Relaxed structures: I4/mmm In(101) on I4/mcm Ta2B(101)

7 cells of In(101) on 3 of Ta2B(101), with [10-1] along [010]; the film is strained by +0.1% and −2.2% in the plane and +2.0% along its normal. The learned potential PET-MAD placed the film on the substrate, for up to three pairs of terminations. DFT then relaxed up to 6 Å on each side of the interface, with the rest of the substrate held and the rest of the film rigid, and the same atoms of each slab alone.

The interface (B21In35Ta42), relaxed in r2SCAN+rVV10:
98
Lattice="-3.5038 4.5821 0 -7.2364 -9.1642 0 0 0 38.4" pbc="T T F"
Ta -9.855 -5.17 6.865
Ta -5.107 -5.17 6.865
Ta -3.863 -0.588 6.865
B -8.789 -3.029 7.315
B -4.041 -3.029 7.315
B -2.796 1.553 7.315
Ta -7.534 -7.032 7.357
Ta -6.289 -2.45 7.357
Ta -5.045 2.133 7.357
Ta -7.47 -4.568 8.614
Ta -6.225 0.014 8.614
Ta -1.477 0.014 8.614
B -9.778 -3.817 8.811
B -5.03 -3.817 8.811
B -3.785 0.765 8.811
Ta -5.191 -6.295 9.28
Ta -3.947 -1.712 9.28
Ta -2.702 2.87 9.28
Ta -7.599 -7.063 10.466
Ta -6.355 -2.481 10.466
Ta -5.111 2.101 10.466
B -6.49 -4.946 10.91
B -5.246 -0.363 10.91
B -0.498 -0.363 10.91
Ta -8.802 -4.277 11.086
Ta -4.054 -4.277 11.086
Ta -2.81 0.305 11.086
Ta -5.256 -6.438 12.341
Ta -4.011 -1.856 12.341
Ta -2.767 2.726 12.341
B -7.63 -5.834 12.65
B -6.386 -1.252 12.65
B -1.637 -1.252 12.65
Ta -7.669 -8.284 12.959
Ta -6.425 -3.702 12.959
Ta -5.181 0.881 12.959
Ta -8.831 -4.305 14.191
Ta -4.076 -4.308 14.218
Ta -2.845 0.27 14.209
B -8.828 -6.733 14.42
B -7.59 -2.158 14.463
B -2.846 -2.155 14.465
Ta -6.473 -6.18 14.83
Ta -5.224 -1.603 14.849
Ta -3.993 2.973 14.824
Ta -7.81 -8.317 15.995
Ta -6.541 -3.731 16.035
Ta -5.314 0.849 16.04
B -8.987 -3.229 16.452
B -4.239 -3.239 16.54
B -3.006 1.354 16.493
Ta -8.906 -5.644 16.604
Ta -7.639 -1.07 16.695
Ta -2.901 -1.049 16.702
Ta -6.534 -6.275 17.926
B -10.042 -4.019 17.87
Ta -4.033 2.96 17.943
B -5.256 -4.005 17.958
Ta -5.29 -1.641 18.004
B -4.007 0.614 17.952
Ta -7.762 -3.691 18.48
Ta -2.909 -3.483 18.531
Ta -1.672 1.306 18.482
In -7.811 -1.252 19.822
In -2.732 -0.964 19.909
In -10.159 -3.962 20.327
In -5.349 -3.24 20.515
In -7.724 -5.702 20.637
In -3.465 1.983 20.692
In -5.424 -0.124 21.011
In -8.294 -2.195 22.993
In -2.657 -1.504 23.161
In -7.299 -8.766 23.36
In -5.237 -3.486 23.488
In -7.719 -5.493 23.569
In -3.092 1.717 23.617
In -5.802 -0.269 23.806
In -6.696 -6.99 26.263
In -9.732 -5.681 26.263
In -4.128 -5.026 26.263
In -7.164 -3.717 26.263
In -4.596 -1.753 26.263
In -2.028 0.211 26.263
In -5.064 1.52 26.263
In -8.581 -7.193 28.958
In -6.012 -5.229 28.958
In -9.048 -3.92 28.958
In -3.444 -3.266 28.958
In -6.48 -1.956 28.958
In -3.912 0.007 28.958
In -4.38 3.28 28.958
In -7.428 -8.693 31.695
In -7.896 -5.421 31.695
In -5.328 -3.457 31.695
In -8.364 -2.148 31.695
In -2.76 -1.493 31.695
In -5.796 -0.184 31.695
In -3.228 1.78 31.695

The strained slab of I4/mmm In(101) alone (In35), relaxed in r2SCAN+rVV10:
35
Lattice="-3.5038 4.5821 0 -7.2364 -9.1642 0 0 0 24" pbc="T T F"
In -8.522 -7.286 6.388
In -5.954 -5.323 6.388
In -8.99 -4.013 6.388
In -3.386 -3.359 6.388
In -6.422 -2.05 6.388
In -3.854 -0.086 6.388
In -4.322 3.187 6.388
In -7.327 -8.84 9.203
In -7.795 -5.567 9.203
In -5.227 -3.604 9.203
In -8.262 -2.294 9.203
In -2.659 -1.64 9.203
In -5.694 -0.331 9.203
In -3.126 1.633 9.203
In -6.627 -7.028 11.98
In -9.663 -5.719 11.98
In -4.059 -5.064 11.98
In -7.095 -3.755 11.98
In -4.526 -1.791 11.98
In -1.958 0.173 11.98
In -4.994 1.482 11.98
In -8.511 -7.231 14.675
In -5.943 -5.267 14.675
In -8.979 -3.958 14.675
In -3.375 -3.304 14.675
In -6.411 -1.994 14.675
In -3.843 -0.031 14.675
In -4.31 3.242 14.675
In -7.359 -8.731 17.412
In -7.826 -5.458 17.412
In -5.258 -3.495 17.412
In -8.294 -2.186 17.412
In -2.69 -1.531 17.412
In -5.726 -0.222 17.412
In -3.158 1.742 17.412
